Relaxed structures from a DFT study of CH adsorbed on Si-terminated C54-TiSi2(111)

They can include metastable forms and reference structures, such as a clean host or a free molecule. Learned potentials proposed many of the starting structures, and made any amorphous part.

A slab (CHSi48Ti24), relaxed in rev-vdW-DF2 with the first 30 atoms held:
74
Lattice="11.8869 0 0 -3.2621 11.4608 0 0 0 22.5" pbc="T T F"
Si 0.07 2.651 6
Si 6.014 2.651 6
Si 2.945 6.471 6
Si 8.889 6.471 6
Si -0.123 10.292 6
Si 5.82 10.292 6
Si 3.042 1.896 6.934
Si 8.986 1.896 6.934
Si -0.026 5.716 6.934
Si 5.917 5.716 6.934
Si 2.849 9.536 6.934
Si 8.792 9.536 6.934
Ti 5.072 0.384 7.256
Ti 11.016 0.384 7.256
Ti 2.004 4.204 7.256
Ti 7.947 4.204 7.256
Ti -1.065 8.024 7.256
Ti 4.879 8.024 7.256
Ti -0.968 3.448 8.19
Ti 4.975 3.448 8.19
Ti 1.907 7.269 8.19
Ti 7.85 7.269 8.19
Ti -1.162 11.089 8.19
Ti 4.782 11.089 8.19
Si 1.062 1.936 8.512
Si 7.005 1.936 8.512
Si 3.937 5.757 8.512
Si 9.88 5.757 8.512
Si 0.868 9.577 8.512
Si 6.812 9.577 8.512
Si 4.006 1.202 9.451
Si 9.942 1.214 9.454
Si 0.951 5.028 9.457
Si 6.873 5.037 9.454
Si 3.806 8.845 9.458
Si -2.144 8.851 9.454
Si 2.925 3.44 9.731
Si 5.794 7.271 9.723
Si 2.72 11.079 9.726
Si 8.664 11.098 9.725
Si 8.876 3.465 9.754
Si -0.137 7.27 9.75
Si 5.877 2.691 10.536
Si 2.828 6.516 10.536
Si -0.244 10.321 10.538
Si 5.685 10.36 10.529
Si -0.034 2.709 10.557
Si 8.773 6.566 10.624
Ti 2.004 1.16 11.096
Ti 7.922 1.191 11.115
Ti 4.872 5.01 11.132
Ti 1.801 8.815 11.136
Ti 7.705 8.861 11.064
Ti -1.056 4.991 11.185
Ti 4.927 0.428 11.891
Ti 10.9 0.468 11.912
Ti 7.772 4.249 11.922
Ti 1.874 4.271 11.893
Ti -1.224 8.069 11.901
Ti 4.782 8.078 11.899
Si 9.778 2.724 12.231
Si 6.817 6.585 12.24
Si -2.335 10.356 12.238
Si 3.641 10.38 12.246
Si 3.798 2.726 12.261
Si 0.736 6.567 12.311
Si 0.35 2.51 12.903
Si 6.134 2.569 12.899
Si 3.084 6.441 12.888
Si 0.001 10.236 12.898
Si 5.988 10.249 12.883
Si 9.202 6.224 13.03
C 9.64 4.384 13.109
H 10.029 4.248 14.131

A slab (CHSi48Ti24), relaxed in rev-vdW-DF2 with the first 30 atoms held:
74
Lattice="11.8869 0 0 -3.2621 11.4608 0 0 0 22.5" pbc="T T F"
Si 0.07 2.651 6
Si 6.014 2.651 6
Si 2.945 6.471 6
Si 8.889 6.471 6
Si -0.123 10.292 6
Si 5.82 10.292 6
Si 3.042 1.896 6.934
Si 8.986 1.896 6.934
Si -0.026 5.716 6.934
Si 5.917 5.716 6.934
Si 2.849 9.536 6.934
Si 8.792 9.536 6.934
Ti 5.072 0.384 7.256
Ti 11.016 0.384 7.256
Ti 2.004 4.204 7.256
Ti 7.947 4.204 7.256
Ti -1.065 8.024 7.256
Ti 4.879 8.024 7.256
Ti -0.968 3.448 8.19
Ti 4.975 3.448 8.19
Ti 1.907 7.269 8.19
Ti 7.85 7.269 8.19
Ti -1.162 11.089 8.19
Ti 4.782 11.089 8.19
Si 1.062 1.936 8.512
Si 7.005 1.936 8.512
Si 3.937 5.757 8.512
Si 9.88 5.757 8.512
Si 0.868 9.577 8.512
Si 6.812 9.577 8.512
Si 4.009 1.202 9.449
Si 9.936 1.212 9.446
Si 6.868 5.036 9.449
Si 0.925 5.015 9.461
Si 3.806 8.844 9.455
Si -2.14 8.854 9.458
Si 2.909 3.434 9.716
Si 8.854 3.457 9.708
Si -0.15 7.266 9.728
Si 5.8 7.273 9.731
Si 2.729 11.086 9.724
Si 8.665 11.1 9.736
Si 5.889 2.704 10.538
Si 2.827 6.517 10.534
Si 8.761 6.528 10.537
Si -0.226 10.333 10.543
Si 5.7 10.338 10.531
Si -0.092 2.689 10.654
Ti 2.019 1.172 11.09
Ti 7.918 1.175 11.077
Ti -1.09 5.015 11.102
Ti 4.865 4.997 11.116
Ti 1.807 8.811 11.124
Ti 7.749 8.825 11.143
Ti 4.944 0.434 11.889
Ti 1.898 4.251 11.892
Ti 7.81 4.254 11.876
Ti -1.199 8.075 11.903
Ti 4.73 8.071 11.897
Ti 10.89 0.459 11.953
Si 3.846 2.728 12.244
Si -2.287 10.388 12.225
Si 0.743 6.538 12.252
Si 6.695 6.556 12.252
Si 3.632 10.382 12.261
Si 9.745 2.758 12.356
Si 6.194 2.562 12.89
Si 3.082 6.408 12.894
Si 9.037 6.399 12.891
Si 0.034 10.225 12.906
Si 5.962 10.211 12.88
Si 0.48 2.609 13.066
C 10.805 1.824 13.603
H 10.509 1.679 14.645

A slab (CHSi48Ti24), relaxed in rev-vdW-DF2 with the first 30 atoms held:
74
Lattice="11.8869 0 0 -3.2621 11.4608 0 0 0 22.5" pbc="T T F"
Si 0.07 2.651 6
Si 6.014 2.651 6
Si 2.945 6.471 6
Si 8.889 6.471 6
Si -0.123 10.292 6
Si 5.82 10.292 6
Si 3.042 1.896 6.934
Si 8.986 1.896 6.934
Si -0.026 5.716 6.934
Si 5.917 5.716 6.934
Si 2.849 9.536 6.934
Si 8.792 9.536 6.934
Ti 5.072 0.384 7.256
Ti 11.016 0.384 7.256
Ti 2.004 4.204 7.256
Ti 7.947 4.204 7.256
Ti -1.065 8.024 7.256
Ti 4.879 8.024 7.256
Ti -0.968 3.448 8.19
Ti 4.975 3.448 8.19
Ti 1.907 7.269 8.19
Ti 7.85 7.269 8.19
Ti -1.162 11.089 8.19
Ti 4.782 11.089 8.19
Si 1.062 1.936 8.512
Si 7.005 1.936 8.512
Si 3.937 5.757 8.512
Si 9.88 5.757 8.512
Si 0.868 9.577 8.512
Si 6.812 9.577 8.512
Si 9.933 1.203 9.45
Si 4.011 1.214 9.467
Si 6.869 5.038 9.455
Si 0.922 5.051 9.45
Si 3.798 8.849 9.454
Si -2.144 8.853 9.452
Si 2.901 3.435 9.722
Si 8.862 3.466 9.715
Si -0.153 7.29 9.737
Si 5.8 7.294 9.728
Si 2.74 11.087 9.735
Si 8.666 11.099 9.729
Si 5.958 2.732 10.515
Si 2.831 6.535 10.527
Si 8.762 6.532 10.537
Si -0.247 10.333 10.539
Si 5.692 10.337 10.546
Si -0.055 2.721 10.589
Ti 7.926 1.173 11.129
Ti -1.082 5.028 11.122
Ti 4.856 5.005 11.135
Ti 1.796 8.83 11.14
Ti 7.745 8.836 11.126
Ti 2 1.182 11.164
Ti 4.969 0.447 11.887
Ti 10.844 0.429 11.894
Ti 1.865 4.303 11.894
Ti 7.81 4.276 11.889
Ti -1.219 8.102 11.897
Ti 4.738 8.086 11.893
Si 3.832 2.757 12.18
Si 9.783 2.768 12.167
Si 0.714 6.574 12.285
Si 6.683 6.575 12.258
Si -2.333 10.394 12.272
Si 3.625 10.373 12.275
Si 0.316 2.354 12.919
Si 6.145 2.61 12.895
Si 9.018 6.437 12.895
Si 3.049 6.463 12.888
Si 5.96 10.221 12.912
Si -0.002 10.297 12.895
C 2.17 2.526 13.116
H 2.443 2.176 14.124
